Relaxed surfaces of SbY7Ga16 (Amm2)

Miller indices refer to the conventional cell with roughly a = 8.3 Å, b = 14.5 Å, c = 8.4 Å. A slab's termination, or an adsorbate's site, needn't be the most stable one. Unless it was free, the lattice is the bulk crystal's, which may come from another functional.

A (111) slab (32 Ga, 2 Sb and 14 Y atoms), relaxed in r2SCAN with the first 16 atoms held:
48
Lattice="8.3866 0 0 4.1374 11.0451 0 0 0 26.2211" pbc="T T F"
Ga 2.158 3.699 11.977
Ga 6.281 3.76 11.99
Ga 4.184 9.298 12.054
Ga 8.371 9.35 12.07
Y 6.232 0.709 12.547
Y 2.172 0.65 12.614
Y 4.131 6.21 12.572
Ga 8.398 2.874 12.915
Ga 6.285 8.547 12.983
Ga 4.232 3.122 13.09
Sb 8.832 5.721 13.127
Ga 10.475 8.713 13.094
Ga 4.234 1.489 14.872
Ga 8.433 1.512 14.92
Ga 6.281 7.1 14.928
Ga 10.544 7.121 14.986
Sb 4.173 10.517 7.942
Ga 2.107 0.932 9.315
Ga 6.334 0.927 9.259
Ga 4.188 6.427 9.518
Y 8.385 3.045 9.846
Y 4.235 3.08 9.854
Ga 2.068 5.3 9.882
Y 6.132 8.677 9.87
Y 10.63 8.697 9.859
Ga 6.304 5.376 10.029
Ga 8.363 10.857 10.056
Ga 8.407 6.656 10.48
Ga 8.41 0.154 10.578
Y 6.383 3.969 15.083
Y 2.139 3.905 15.155
Y 4.199 9.475 15.197
Y 8.372 9.474 15.252
Ga 4.225 5.986 15.649
Ga 2.217 0.864 16.08
Ga 6.255 0.892 16.093
Ga 8.403 6.338 16.123
Ga 8.448 4.175 17.417
Ga 6.302 9.786 17.456
Ga 10.472 9.797 17.47
Ga 4.219 4.502 17.699
Ga 6.185 3.027 18.018
Y 6.139 6.781 17.967
Y 10.648 6.778 18
Y 8.43 1.205 18.08
Ga 2.312 2.967 18.109
Ga 8.389 8.62 18.323
Ga 4.187 8.969 18.405

A (111) slab (64 Ga, 4 Sb and 28 Y atoms), relaxed in r2SCAN with the first 32 atoms held:
96
Lattice="11.7946 0 0 5.9108 15.7074 0 0 0 26.2549" pbc="T T F"
Ga 2.782 3.291 11.99
Ga 13.074 7.131 11.977
Ga 11.635 11.144 11.99
Ga 10.132 14.985 11.977
Ga 8.75 3.294 12.07
Ga 7.233 7.198 12.054
Ga 5.808 11.148 12.07
Ga 16.086 15.051 12.054
Y 11.703 2.266 12.547
Y 8.761 10.12 12.547
Y 10.224 6.048 12.614
Y 4.323 6.164 12.572
Y 7.282 13.901 12.614
Y 13.175 14.017 12.572
Ga 2.695 0.997 12.915
Ga 11.548 8.851 12.915
Ga 7.266 4.966 12.983
Ga 16.119 12.82 12.983
Ga 8.892 1.1 13.094
Sb 5.514 1.59 13.127
Ga 13.261 4.986 13.09
Ga 5.95 8.954 13.094
Sb 14.367 9.443 13.127
Ga 10.319 12.839 13.09
Ga 1.432 0.487 14.92
Ga 11.732 4.411 14.872
Ga 5.91 4.462 14.928
Ga 10.285 8.341 14.92
Ga 8.791 12.265 14.872
Ga 14.762 12.316 14.928
Ga 7.425 0.477 14.986
Ga 4.483 8.331 14.986
Sb 17.256 15.49 7.951
Ga 11.975 2.24 9.275
Ga 7.547 14.081 9.338
Ga 9.05 10.156 9.433
Ga 4.616 6.207 9.463
Ga 10.54 6.184 9.478
Ga 13.424 14.046 9.489
Y 2.876 1.076 9.846
Y 13.242 4.968 9.847
Y 10.297 12.832 9.848
Y 8.946 0.956 9.873
Y 7.309 5.071 9.924
Ga 14.588 7.759 9.942
Y 5.912 8.844 9.918
Y 11.713 8.917 9.874
Y 16.201 13.006 9.877
Ga 11.613 15.616 9.882
Ga 13.142 11.7 10.018
Ga 10.18 3.821 10.054
Ga 4.32 3.864 10.063
Ga 7.233 11.699 10.064
Ga 8.78 7.787 10.152
Ga 6.232 2.294 10.497
Ga 15.063 10.185 10.474
Ga 0.164 0.036 10.592
Y 3.033 3.238 15.095
Y 7.384 7.19 15.213
Y 13.256 7.228 15.157
Y 5.855 11.2 15.227
Y 10.279 15.077 15.231
Y 16.23 15.097 15.196
Y 8.891 3.342 15.274
Y 11.774 11.103 15.253
Ga 4.149 5.996 15.659
Ga 8.628 9.945 15.655
Ga 13.001 13.842 15.689
Ga 7.311 13.935 15.86
Ga 10.42 6.104 16.045
Ga 5.988 2.238 16.08
Ga 11.921 2.313 16.107
Ga 14.86 10.08 16.102
Ga 12.955 9.188 17.412
Ga 4.089 1.442 17.488
Ga 9.981 1.509 17.498
Ga 8.497 5.419 17.498
Ga 6.986 9.323 17.461
Ga 5.553 13.261 17.471
Ga 2.766 5.477 17.718
Sb 9.404 11.737 17.779
Ga 11.783 13.391 17.905
Y 1.285 0.335 18.048
Y 7.204 0.365 18.014
Ga 2.155 3.095 18.02
Y 5.62 4.49 17.971
Y 4.242 8.132 18.005
Y 10.106 8.474 17.991
Y 14.564 12.326 18.001
Ga 12.39 6.663 18.073
Ga 8.162 3.073 18.346
Ga 5.222 10.879 18.327
Ga 6.981 7.09 18.434
Ga 15.829 14.961 18.413
Ga 9.791 14.814 18.536
Ga 11.834 10.965 18.613

A (120) slab (32 Ga, 2 Sb and 14 Y atoms), relaxed in r2SCAN with the first 24 atoms held:
48
Lattice="8.4424 0 0 -4.2212 11.0133 0 0 0 24.6119" pbc="T T F"
Ga 4.204 1.399 10.38
Ga 0.029 1.582 10.546
Ga -2.103 6.976 10.456
Ga 2.155 7.143 10.648
Y 2.101 3.905 10.892
Y -0.068 9.367 10.942
Y 4.316 9.367 10.942
Y 6.323 3.817 10.993
Ga 6.376 0.578 11.237
Ga 4.25 6.139 11.338
Ga 2.118 0.745 11.429
Ga -0.017 6.323 11.505
Ga 0.029 4.559 13.148
Ga 2.155 9.957 13.107
Ga -2.103 10.17 13.247
Ga 4.204 4.748 13.307
Y -2.16 7.029 13.618
Y -0.013 1.476 13.671
Sb 5.107 1.476 13.671
Y 2.061 6.937 13.724
Ga -0.017 9.218 14.035
Ga 2.118 3.796 14.095
Ga 6.376 4.009 14.235
Ga 4.25 9.408 14.194
Sb 1.275 6.411 7.178
Ga 2.187 3.89 7.803
Ga 4.223 9.716 7.833
Ga -0.032 9.903 7.865
Y 6.32 0.773 8.238
Y 2.022 0.819 8.273
Y 4.224 6.264 8.346
Ga -0.122 3.005 8.481
Ga 2.087 8.673 8.616
Ga 4.392 3.263 8.689
Ga -2.129 8.763 8.67
Ga -0.415 5.45 9.035
Ga -0.008 7.809 16.102
Ga 4.228 7.77 16.08
Ga 2.05 2.377 16.211
Y 2.127 10.141 16.219
Ga 6.39 2.373 16.252
Y 0.058 4.644 16.319
Y 4.176 4.624 16.321
Y -2.137 10.098 16.315
Ga 4.192 1.219 16.432
Ga -2.103 6.652 16.738
Ga 0.028 1.146 16.79
Ga 2.11 6.722 16.779

A (100) slab (32 Ga, 2 Sb and 14 Y atoms), relaxed in r2SCAN with the first 22 atoms held:
48
Lattice="8.3866 0 0 -4.1374 7.295 0 0 0 29.9098" pbc="T T F"
Y 6.232 3.64 11.797
Y 2.172 3.729 11.797
Y 0.092 7.217 11.797
Y 4.215 7.237 11.797
Ga 2.158 1.237 13.665
Ga 6.281 1.207 13.719
Ga 0.011 2.487 13.665
Ga -2.049 6.059 13.719
Ga 4.234 4.87 13.917
Ga 2.148 6.086 13.917
Ga 4.232 2.454 13.967
Ga 0.046 4.892 13.967
Y 4.131 0.026 15.943
Sb 0.446 0.765 15.943
Y -2.016 3.606 15.943
Y 2.118 3.636 15.943
Ga 4.232 2.454 17.92
Ga 0.046 4.892 17.92
Ga 4.234 4.87 17.969
Ga 2.148 6.086 17.969
Ga 6.281 1.207 18.167
Ga -2.049 6.059 18.167
Sb 0.743 1.275 7.122
Y 3.836 0.094 7.855
Y -1.81 3.383 7.855
Y 2.161 3.711 7.87
Ga 4.28 4.925 9.534
Ga 2.173 6.153 9.534
Ga 4.229 2.471 9.572
Ga 0.063 4.898 9.572
Ga 2.12 1.231 9.948
Ga 6.268 1.204 9.919
Ga 0.025 2.451 9.948
Ga -2.045 6.046 9.919
Ga 2.151 1.229 18.196
Ga 0.008 2.477 18.196
Y 6.273 3.635 20.141
Y 2.141 3.676 20.103
Y 0.067 7.25 20.141
Y 4.233 7.267 20.104
Ga 6.293 1.203 21.846
Ga -2.058 6.067 21.846
Ga 2.103 1.211 21.859
Ga 0.016 2.426 21.859
Ga 4.22 4.853 21.93
Ga 2.14 6.065 21.93
Ga 4.19 2.42 21.957
Ga 0.038 4.839 21.957

A (211) slab (48 Ga, 3 Sb and 21 Y atoms), relaxed in r2SCAN with the first 29 atoms held:
72
Lattice="8.3866 0 0 -0.1119 16.7823 0 0 0 26.6837" pbc="T T F"
Ga 2.158 4.149 11.317
Ga 6.281 4.148 11.255
Ga 4.149 11.25 11.578
Ga 4.232 2.942 11.656
Ga -0.017 11.429 11.824
Ga 0.011 3.062 11.934
Y -0.034 6.198 12.301
Y 4.229 6.215 12.291
Y 8.268 14.516 12.342
Sb 4.583 13.873 12.708
Ga 0.046 0.822 12.861
Ga 4.234 0.865 12.893
Ga -0.015 9.303 12.975
Ga 4.184 9.309 13.029
Ga 2.089 8.172 13.39
Ga 2.036 16.591 13.493
Ga 6.285 8.247 13.576
Ga 6.226 16.712 13.652
Y 6.232 2.983 14.128
Y 2.122 11.404 14.112
Y 6.256 11.377 14.127
Y 2.172 2.905 14.173
Ga 2.158 5.995 14.565
Ga 6.281 6.048 14.598
Ga 2.032 14.588 14.86
Ga 6.295 14.589 14.922
Ga 0.011 4.908 15.183
Ga -0.017 13.382 15.261
Ga 4.232 5.087 15.429
Ga 2.057 10.999 8.064
Ga 6.236 11.002 8.057
Ga -0.054 9.789 8.532
Ga 4.15 9.733 8.572
Sb 1.256 3.514 8.719
Y -0.041 12.832 8.781
Y 4.139 12.815 8.854
Y 4.194 4.208 8.976
Ga 4.166 7.267 9.28
Ga 8.314 7.455 9.499
Ga -0.043 15.987 9.472
Ga 6.254 14.774 9.688
Ga 2.003 6.124 9.751
Ga 6.27 6.176 9.859
Ga 2.008 14.769 9.885
Y 2.086 1.043 10.54
Y 6.459 1.02 10.602
Y 2.05 9.187 10.581
Y 6.235 9.193 10.639
Ga 4.162 15.744 10.681
Ga 2.03 12.431 10.938
Ga 6.309 12.393 10.888
Ga 4.148 13.509 15.675
Y 0.014 8.12 15.883
Y -0.034 16.722 15.875
Y 4.097 16.686 15.866
Y 4.137 8.134 15.952
Ga 4.223 2.901 16.503
Ga 4.223 11.166 16.507
Ga 8.303 11.209 16.529
Ga 0.004 3.012 16.748
Ga 6.33 1.732 16.945
Ga 6.286 9.888 16.977
Ga 2.058 10.16 17.004
Ga 2.117 1.806 17.057
Y 2.105 5.025 17.467
Y 2 13.22 17.661
Y 6.282 13.172 17.691
Ga 2.038 16.179 17.937
Ga 6.227 16.151 17.885
Sb 2.024 7.87 18.269
Ga 4.143 14.908 18.49
Ga -0.071 14.995 18.529
